Relaxed structures: F-43m NbFeSb(110) on Ia-3 La2O3(110)

4 cells of NbFeSb(110) on 1 of La2O3(110), with [1-1-1] along [1-1-1]; the film is strained by −4.1% and −4.1% in the plane and +3.5% along its normal. The learned potential PET-MAD placed the film on the substrate, for up to three pairs of terminations. DFT then relaxed up to 6 Å on each side of the interface, with the rest of the substrate held and the rest of the film rigid, and the same atoms of each slab alone.

The interface (44 Fe, 40 La, 44 Nb, 60 O and 44 Sb atoms), relaxed in r2SCAN+rVV10:
232
Lattice="9.8162 0 0 -3.2721 9.2548 0 0 0 56" pbc="T T F"
O 0.89 4.561 6.843
La 4.711 0.272 6.9
O 4.1 2.507 6.912
O 7.115 6.402 7.044
La 1.665 2.4 7.131
La 4.948 6.988 7.104
O 2.652 7.501 7.123
La -1.365 4.477 7.29
O -0.659 2.122 7.381
O 2.568 0.045 7.455
La 1.816 5.771 8.62
O 4.325 5.663 8.827
O 5.628 8.332 8.787
O 5.627 0.937 8.873
La -1.796 7.83 8.91
La 4.753 3.272 9.007
O 7.13 3.611 9.102
O -0.551 5.779 9.104
La 8.031 1.32 9.218
O 2.262 3.368 9.151
O -0.788 9.168 10.701
O 2.236 6.903 10.767
La 4.723 7.082 10.799
O -0.532 2.456 10.924
La 4.898 0.006 11.004
La -1.616 4.638 11.004
O 7.094 6.813 11.055
La 1.826 2.185 11.215
O 4.312 2.358 11.214
O 7.343 0.053 11.297
O 7.095 3.458 12.827
O 4.314 5.945 12.841
La -1.45 7.966 12.756
O -0.551 5.642 12.916
La 8.367 1.421 12.984
La 1.822 6.048 12.984
O 0.895 0.901 13.142
O 2.231 3.675 13.052
O 0.895 8.362 13.127
La 4.722 3.602 13.212
O 4.167 9.246 14.688
La 7.994 4.759 14.759
O -2.488 7.166 14.777
O 4.056 2.019 14.898
La 1.636 2.314 14.988
La 4.908 6.941 14.988
O -0.784 2.609 15.077
O 2.488 6.716 15.198
La 1.822 9.123 15.216
O 5.649 4.636 15.288
La 8.367 1.025 16.763
O 2.377 3.726 16.834
O -0.895 5.52 16.849
O 1.041 0.953 16.924
La 4.722 3.207 16.991
La -1.823 7.834 16.991
O 5.993 1.169 17.149
O 5.503 7.937 17.134
O 0.551 8.241 17.059
La 1.45 5.916 17.22
O 5.76 4.558 18.695
O 8.775 2.271 18.785
La 1.45 2.446 18.767
O 2.721 7.071 18.906
La 4.908 0 18.995
La -1.636 4.627 18.995
O 3.823 2.184 19.085
La 5.095 6.809 19.224
O -2.231 6.984 19.206
O 0.784 4.697 19.296
La 5.086 3.325 20.834
O 1.041 1.3 20.865
O 0.532 8.096 20.884
O 5.973 0.992 20.972
La 8.343 1.391 20.954
La 1.803 6.035 20.994
O 7.472 3.729 21.079
O 4.13 5.532 21.094
O 5.495 8.293 21.06
La -1.853 8.223 21.214
O 3.919 2.386 22.746
La 4.655 0.112 22.82
O 0.853 4.616 22.772
La 1.585 2.275 23.046
O 7.276 6.659 22.97
La 4.807 6.895 22.997
O 2.408 7.281 23.11
O 9.085 1.879 23.208
La -1.557 4.437 23.187
O -0.975 9.176 23.378
O 6.715 3.039 24.021
O 3.955 5.181 24.142
La 1.768 5.65 24.741
La 4.657 3.218 24.94
La -1.919 7.784 24.947
La 7.85 1.198 25
O 5.439 8.047 25.142
O 5.506 0.744 25.233
O -0.854 5.603 25.244
O 2.071 3.26 25.277
Nb 5.344 0.746 27.234
Nb -1.148 5.37 27.217
Nb 5.332 7.718 27.164
Sb 0.468 0.763 27.344
Nb 2.062 3.087 27.255
Sb 6.952 3.114 27.422
Sb 3.744 5.384 27.422
Sb 0.462 7.718 27.355
Fe 2.995 0.896 27.498
Fe -0.313 3.171 27.53
Fe 6.275 5.546 27.466
Fe 2.985 7.813 27.529
Sb 7.086 6.689 29.516
Sb 3.822 9.002 29.549
Sb 3.813 2.058 29.554
Fe 6.273 2.076 29.612
Nb 8.733 2.082 29.558
Sb 0.544 4.372 29.558
Fe 3.009 4.384 29.617
Nb 5.46 4.395 29.588
Fe -0.262 6.699 29.573
Nb 2.201 6.704 29.564
Nb -1.079 9.012 29.556
Fe 6.285 9.018 29.571
Sb 0.531 0.885 31.722
Fe 3.015 0.926 31.726
Nb 5.456 0.909 31.719
Fe -0.256 3.245 31.726
Nb 2.185 3.221 31.724
Sb 7.079 3.199 31.735
Nb -1.09 5.542 31.709
Sb 3.803 5.517 31.739
Fe 6.291 5.562 31.718
Sb 0.533 7.824 31.724
Fe 3.021 7.872 31.723
Nb 5.463 7.853 31.707
Sb 3.804 2.044 33.886
Fe 6.288 2.087 33.885
Nb 8.733 2.071 33.884
Sb 0.532 4.358 33.886
Fe 3.016 4.4 33.885
Nb 5.46 4.384 33.884
Fe -0.256 6.714 33.885
Nb 2.188 6.698 33.884
Sb 7.076 6.671 33.886
Nb -1.084 9.012 33.884
Sb 3.804 8.985 33.886
Fe 6.288 9.028 33.885
Sb 0.532 0.887 36.049
Fe 3.016 0.93 36.049
Nb 5.461 0.914 36.048
Fe -0.256 3.243 36.049
Nb 2.188 3.228 36.048
Sb 7.076 3.201 36.049
Nb -1.084 5.541 36.048
Sb 3.804 5.514 36.049
Fe 6.288 5.557 36.049
Sb 0.532 7.828 36.049
Fe 3.016 7.871 36.049
Nb 5.461 7.855 36.048
Sb 3.804 2.044 38.213
Fe 6.288 2.087 38.212
Nb 8.733 2.071 38.211
Sb 0.532 4.358 38.213
Fe 3.016 4.4 38.212
Nb 5.46 4.384 38.211
Fe -0.256 6.714 38.212
Nb 2.188 6.698 38.211
Sb 7.076 6.671 38.213
Nb -1.084 9.012 38.211
Sb 3.804 8.985 38.213
Fe 6.288 9.028 38.212
Sb 0.532 0.887 40.376
Fe 3.016 0.93 40.376
Nb 5.461 0.914 40.375
Fe -0.256 3.243 40.376
Nb 2.188 3.228 40.375
Sb 7.076 3.201 40.376
Nb -1.084 5.541 40.375
Sb 3.804 5.514 40.376
Fe 6.288 5.557 40.376
Sb 0.532 7.828 40.376
Fe 3.016 7.871 40.376
Nb 5.461 7.855 40.375
Sb 3.804 2.044 42.54
Fe 6.288 2.087 42.54
Nb 8.733 2.071 42.539
Sb 0.532 4.358 42.54
Fe 3.016 4.4 42.54
Nb 5.46 4.384 42.539
Fe -0.256 6.714 42.54
Nb 2.188 6.698 42.539
Sb 7.076 6.671 42.54
Nb -1.084 9.012 42.539
Sb 3.804 8.985 42.54
Fe 6.288 9.028 42.54
Sb 0.526 0.88 44.729
Fe 3.009 0.921 44.666
Nb 5.454 0.906 44.671
Fe -0.263 3.234 44.666
Nb 2.182 3.22 44.671
Sb 7.07 3.194 44.729
Nb -1.091 5.533 44.671
Sb 3.798 5.508 44.729
Fe 6.281 5.548 44.666
Sb 0.526 7.821 44.729
Nb 5.454 7.847 44.671
Fe 3.009 7.862 44.666
Sb 3.8 2.042 46.794
Sb 0.528 4.356 46.794
Sb 7.072 6.67 46.794
Sb 3.8 8.984 46.794
Fe 6.267 2.061 46.857
Nb 8.719 2.056 46.937
Fe 2.995 4.375 46.857
Nb 5.446 4.37 46.937
Fe -0.277 6.688 46.857
Nb 2.174 6.684 46.937
Nb -1.098 8.997 46.937
Fe 6.267 9.002 46.857
Fe 3.021 0.94 48.866
Nb 5.426 0.874 48.925
Nb 2.154 3.188 48.925
Fe -0.251 3.254 48.866
Nb -1.118 5.502 48.925
Fe 6.293 5.567 48.866
Nb 5.426 7.815 48.925
Fe 3.021 7.881 48.866
Sb 0.49 0.836 49.223
Sb 7.034 3.149 49.223
Sb 3.762 5.463 49.223
Sb 0.489 7.777 49.223

The strained slab of F-43m NbFeSb(110) alone (44 Fe, 44 Nb and 44 Sb atoms), relaxed in r2SCAN+rVV10:
132
Lattice="9.8162 0 0 -3.2721 9.2548 0 0 0 35.84" pbc="T T F"
Sb 0.428 0.732 6.881
Sb 6.972 3.045 6.881
Sb 3.7 5.359 6.881
Sb 0.428 7.673 6.881
Nb 5.38 0.795 7.229
Nb 2.108 3.109 7.229
Nb -1.164 5.422 7.229
Nb 5.38 7.736 7.229
Fe 2.959 0.841 7.264
Fe -0.313 3.155 7.264
Fe 6.231 5.469 7.264
Fe 2.959 7.782 7.264
Fe 6.214 1.973 9.236
Nb 8.683 1.995 9.186
Fe 2.942 4.287 9.236
Nb 5.411 4.309 9.186
Fe -0.331 6.601 9.236
Nb 2.139 6.623 9.186
Nb -1.133 8.936 9.186
Fe 6.214 8.915 9.236
Sb 3.757 1.97 9.344
Sb 0.485 4.283 9.344
Sb 7.029 6.597 9.344
Sb 3.757 8.911 9.344
Sb 0.461 0.779 11.402
Fe 2.95 0.828 11.448
Fe -0.322 3.142 11.448
Sb 7.006 3.093 11.402
Sb 3.733 5.407 11.402
Fe 6.222 5.456 11.448
Sb 0.461 7.72 11.402
Fe 2.95 7.769 11.448
Nb 5.388 0.805 11.457
Nb 2.116 3.119 11.457
Nb -1.157 5.433 11.457
Nb 5.388 7.746 11.457
Sb 3.737 1.942 13.595
Fe 6.221 1.985 13.594
Nb 8.665 1.969 13.593
Sb 0.465 4.256 13.595
Fe 2.949 4.298 13.594
Nb 5.393 4.283 13.593
Fe -0.323 6.612 13.594
Nb 2.121 6.596 13.593
Sb 7.009 6.57 13.595
Nb -1.151 8.91 13.593
Sb 3.737 8.883 13.595
Fe 6.221 8.926 13.594
Sb 0.465 0.785 15.758
Fe 2.949 0.828 15.758
Nb 5.393 0.812 15.757
Fe -0.323 3.142 15.758
Nb 2.121 3.126 15.757
Sb 7.009 3.099 15.758
Nb -1.151 5.439 15.757
Sb 3.737 5.413 15.758
Fe 6.221 5.455 15.758
Sb 0.465 7.726 15.758
Fe 2.949 7.769 15.758
Nb 5.393 7.753 15.757
Sb 3.737 1.942 17.922
Fe 6.221 1.985 17.922
Nb 8.665 1.969 17.921
Sb 0.465 4.256 17.922
Fe 2.949 4.298 17.922
Nb 5.393 4.283 17.921
Fe -0.323 6.612 17.922
Nb 2.121 6.596 17.921
Sb 7.009 6.57 17.922
Nb -1.151 8.91 17.921
Sb 3.737 8.883 17.922
Fe 6.221 8.926 17.922
Sb 0.465 0.785 20.086
Fe 2.949 0.828 20.085
Nb 5.393 0.812 20.084
Fe -0.323 3.142 20.085
Nb 2.121 3.126 20.084
Sb 7.009 3.099 20.086
Nb -1.151 5.439 20.084
Sb 3.737 5.413 20.086
Fe 6.221 5.455 20.085
Sb 0.465 7.726 20.086
Fe 2.949 7.769 20.085
Nb 5.393 7.753 20.084
Sb 3.737 1.942 22.249
Fe 6.221 1.985 22.249
Nb 8.665 1.969 22.248
Sb 0.465 4.256 22.249
Fe 2.949 4.298 22.249
Nb 5.393 4.283 22.248
Fe -0.323 6.612 22.249
Nb 2.121 6.596 22.248
Sb 7.009 6.57 22.249
Nb -1.151 8.91 22.248
Sb 3.737 8.883 22.249
Fe 6.221 8.926 22.249
Sb 0.459 0.778 24.438
Fe 2.942 0.819 24.375
Nb 5.386 0.804 24.38
Fe -0.33 3.133 24.375
Nb 2.114 3.118 24.38
Sb 7.003 3.092 24.438
Nb -1.158 5.432 24.38
Sb 3.731 5.406 24.438
Fe 6.214 5.446 24.375
Sb 0.459 7.72 24.438
Nb 5.386 7.745 24.38
Fe 2.942 7.76 24.375
Sb 3.733 1.941 26.504
Sb 0.461 4.255 26.504
Sb 7.005 6.568 26.504
Sb 3.733 8.882 26.504
Fe 6.2 1.959 26.566
Nb 8.651 1.954 26.646
Fe 2.928 4.273 26.566
Nb 5.379 4.268 26.646
Fe -0.344 6.587 26.566
Nb 2.107 6.582 26.646
Nb -1.165 8.896 26.646
Fe 6.2 8.9 26.566
Fe 2.954 0.838 28.575
Nb 5.359 0.772 28.634
Nb 2.087 3.086 28.634
Fe -0.318 3.152 28.575
Nb -1.185 5.4 28.634
Fe 6.226 5.465 28.575
Nb 5.359 7.713 28.634
Fe 2.954 7.779 28.575
Sb 0.422 0.734 28.932
Sb 6.966 3.048 28.932
Sb 3.694 5.361 28.932
Sb 0.422 7.675 28.932

The interface (44 Fe, 40 La, 44 Nb, 60 O and 44 Sb atoms), relaxed in r2SCAN+rVV10:
232
Lattice="9.8162 0 0 -3.2721 9.2548 0 0 0 56" pbc="T T F"
O 5.573 0.933 6.838
La 1.867 5.608 6.787
O 5.866 8.563 6.884
La 4.71 3.201 7.027
O 4.21 5.542 6.97
La -1.835 7.83 6.995
O -0.43 5.976 7.078
La 7.859 1.274 7.19
O 2.182 3.456 7.191
O 6.941 3.511 7.285
O -0.828 9.176 8.503
La 4.751 7.072 8.585
O 2.235 6.875 8.668
O -0.577 2.401 8.813
La -1.573 4.601 8.808
O 7.155 6.83 8.909
La 1.604 9.248 8.859
La 1.767 2.192 9.121
O 4.268 2.349 9.14
O 7.274 0.117 9.155
O 7.106 3.474 10.732
O 4.337 5.976 10.721
La -1.453 7.955 10.699
O -0.543 5.659 10.842
La 8.341 1.429 10.897
La 1.822 6.041 10.898
O 0.886 0.883 11.048
O 2.224 3.686 10.97
O 0.866 8.359 11.033
La 4.739 3.617 11.106
La 7.994 4.759 12.65
O 4.167 9.246 12.578
O -2.488 7.166 12.668
O 4.056 2.019 12.789
La 1.636 2.314 12.878
La 4.908 6.941 12.878
O -0.784 2.609 12.968
O 2.488 6.716 13.089
La 1.822 9.123 13.107
O 5.649 4.636 13.179
La 8.367 1.025 14.654
O 2.377 3.726 14.725
O -0.895 5.52 14.739
O 1.041 0.953 14.814
La 4.722 3.207 14.882
La -1.823 7.834 14.882
O 5.993 1.169 15.039
O 5.503 7.937 15.025
O 0.551 8.241 14.95
La 1.45 5.916 15.11
O 5.76 4.558 16.586
O 8.775 2.271 16.675
La 1.45 2.446 16.657
O 2.721 7.071 16.796
La 4.908 0 16.886
La -1.636 4.627 16.886
O 3.823 2.184 16.975
La 5.095 6.809 17.114
O -2.231 6.984 17.096
O 0.784 4.697 17.186
O 1.041 1.318 18.747
La 5.095 3.339 18.661
O 0.551 8.085 18.732
O 5.993 1.014 18.822
La 8.367 1.421 18.89
La 1.822 6.048 18.89
O 7.439 3.735 19.032
O 4.167 5.529 19.047
O 5.503 8.302 18.957
La -1.823 8.23 19.118
O 0.883 4.604 20.594
La 4.723 0.137 20.682
O 4.067 2.541 20.7
O 7.339 6.652 20.833
La 1.64 2.293 20.924
La 4.923 6.952 20.89
O 2.517 7.246 20.918
O 8.998 2.064 21.086
La -1.438 4.5 21.11
O -0.909 9.245 21.111
La 1.862 5.687 22.642
O 5.676 0.988 22.798
O 4.406 5.599 22.833
La 4.751 3.24 22.928
La -1.777 7.899 22.918
O 5.66 8.336 22.856
O 2.376 3.38 23.013
O 7.107 3.713 23.031
La 8.027 1.311 23.135
O -0.535 5.852 23.077
O 2.649 0.311 24.03
O 2.465 7.306 24.123
O -0.304 2.726 24.17
La 4.702 7.093 24.659
La -1.499 4.629 24.786
La 1.591 9.245 24.832
La 1.788 2.22 24.932
O 7.289 6.978 25.195
O 7.409 0.175 25.315
O 4.326 2.443 25.294
Nb -2.27 7.241 27.122
Nb 7.589 0.315 27.278
Nb 4.324 2.595 27.25
Sb -0.566 2.633 27.395
Sb 5.906 4.926 27.408
Sb 2.692 0.248 27.482
Fe 3.405 4.767 27.547
Fe 0.097 7.08 27.536
Sb 2.644 7.197 27.451
Fe 0.141 0.21 27.554
Fe 6.724 2.529 27.567
Nb 1.008 4.877 27.669
Nb 0.94 1.302 29.607
Sb 5.866 1.326 29.595
Nb 7.478 3.624 29.597
Fe 0.158 3.676 29.64
Fe 6.621 5.925 29.636
Sb -0.761 6.012 29.636
Nb 4.192 5.951 29.629
Nb 0.961 8.232 29.637
Sb 5.865 8.264 29.576
Fe 3.404 1.276 29.67
Sb 2.656 3.596 29.657
Fe 3.396 8.254 29.663
Fe 0.114 0.145 31.775
Sb 2.596 0.183 31.795
Nb 7.498 0.167 31.77
Sb -0.664 2.512 31.779
Nb 4.234 2.461 31.795
Fe 6.667 2.457 31.779
Nb 0.952 4.802 31.78
Fe 3.391 4.772 31.798
Sb 5.873 4.81 31.787
Nb -2.347 7.11 31.786
Fe 0.111 7.085 31.794
Sb 2.604 7.131 31.803
Nb 0.949 1.32 33.948
Fe 3.391 1.305 33.949
Sb 5.875 1.347 33.949
Fe 0.119 3.619 33.949
Nb 7.493 3.633 33.948
Sb 2.603 3.661 33.949
Nb 4.221 5.947 33.948
Fe 6.663 5.933 33.949
Sb -0.669 5.975 33.949
Fe 3.391 8.246 33.949
Nb 0.948 8.261 33.948
Sb 5.875 8.289 33.949
Fe 0.119 0.148 36.112
Sb 2.603 0.191 36.113
Nb 7.493 0.163 36.111
Sb -0.669 2.504 36.113
Nb 4.221 2.477 36.111
Fe 6.663 2.462 36.112
Nb 0.949 4.79 36.111
Fe 3.391 4.776 36.112
Sb 5.875 4.818 36.113
Nb -2.324 7.104 36.111
Fe 0.119 7.089 36.112
Sb 2.603 7.132 36.113
Nb 0.949 1.32 38.275
Fe 3.391 1.305 38.276
Sb 5.875 1.347 38.276
Fe 0.119 3.619 38.276
Nb 7.493 3.633 38.275
Sb 2.603 3.661 38.276
Nb 4.221 5.947 38.275
Fe 6.663 5.933 38.276
Sb -0.669 5.975 38.276
Fe 3.391 8.246 38.276
Nb 0.948 8.261 38.275
Sb 5.875 8.289 38.276
Fe 0.119 0.148 40.439
Sb 2.603 0.191 40.44
Nb 7.493 0.163 40.438
Sb -0.669 2.504 40.44
Nb 4.221 2.477 40.438
Fe 6.663 2.462 40.439
Nb 0.949 4.79 40.438
Fe 3.391 4.776 40.439
Sb 5.875 4.818 40.44
Nb -2.324 7.104 40.438
Fe 0.119 7.089 40.439
Sb 2.603 7.132 40.44
Nb 0.949 1.32 42.602
Fe 3.391 1.305 42.603
Sb 5.875 1.347 42.603
Fe 0.119 3.619 42.603
Nb 7.493 3.633 42.602
Sb 2.603 3.661 42.603
Nb 4.221 5.947 42.602
Fe 6.663 5.933 42.603
Sb -0.669 5.975 42.603
Fe 3.391 8.246 42.603
Nb 0.948 8.261 42.602
Sb 5.875 8.289 42.603
Fe 0.125 0.158 44.729
Nb 7.498 0.172 44.734
Nb 4.226 2.486 44.734
Fe 6.669 2.471 44.729
Nb 0.954 4.799 44.734
Fe 3.397 4.785 44.729
Nb -2.318 7.113 44.734
Fe 0.125 7.099 44.729
Sb 2.607 0.199 44.793
Sb -0.665 2.513 44.793
Sb 5.88 4.826 44.793
Sb 2.608 7.14 44.793
Fe 3.408 1.333 46.921
Sb 5.875 1.352 46.858
Fe 0.136 3.647 46.921
Sb 2.603 3.666 46.858
Sb -0.669 5.98 46.858
Fe 6.68 5.961 46.921
Fe 3.408 8.274 46.921
Sb 5.875 8.293 46.858
Nb 0.958 1.338 47.001
Nb 7.502 3.651 47.001
Nb 4.23 5.965 47.001
Nb 0.958 8.279 47.001
Fe 0.111 0.14 48.929
Fe 6.655 2.454 48.929
Fe 3.383 4.768 48.929
Fe 0.111 7.081 48.929
Nb 7.519 0.209 48.988
Nb 4.247 2.522 48.988
Nb 0.974 4.836 48.988
Nb -2.298 7.15 48.988
Sb 2.637 0.248 49.287
Sb -0.635 2.562 49.287
Sb 5.909 4.875 49.287
Sb 2.637 7.189 49.287
